Relaxed crystal structures

V3MoO6 (R3), relaxed in r2SCAN:
{"group": "R3", "cell": {"a": 4.983, "c": 14.349}, "sites": [["V", "3a", 0, 0, 0], ["V", "3a", 0, 0, 0.1889], ["V", "3a", 0, 0, 0.5013], ["Mo", "3a", 0, 0, 0.6874], ["O", "9b", 0.0004, 0.6784, 0.5932], ["O", "9b", 0.0058, 0.3141, 0.0956]]}

GdMo5O8 (P21/c), relaxed in r2SCAN:
{"group": "P2_1/c", "cell": {"a": 7.552, "b": 9.043, "c": 9.911, "beta": 109.96}, "sites": [["Gd", "4e", 0.2295, 0.0011, 0.4731], ["Mo", "4e", 0.1042, 0.614, 0.4874], ["Mo", "4e", 0.1142, 0.1175, 0.823], ["Mo", "4e", 0.3076, 0.6319, 0.3008], ["Mo", "4e", 0.331, 0.1289, 0.1168], ["Mo", "4e", 0.4984, 0.6233, 0.5866], ["O", "4e", 0.0974, 0.5081, 0.149], ["O", "4e", 0.1078, 0.7311, 0.8331], ["O", "4e", 0.1117, 0.2436, 0.4866], ["O", "4e", 0.1205, 0.0086, 0.1733], ["O", "4e", 0.2952, 0.7415, 0.1156], ["O", "4e", 0.2986, 0.2437, 0.2872], ["O", "4e", 0.4801, 0.0011, 0.7304], ["O", "4e", 0.4989, 0.7183, 0.9358]]}
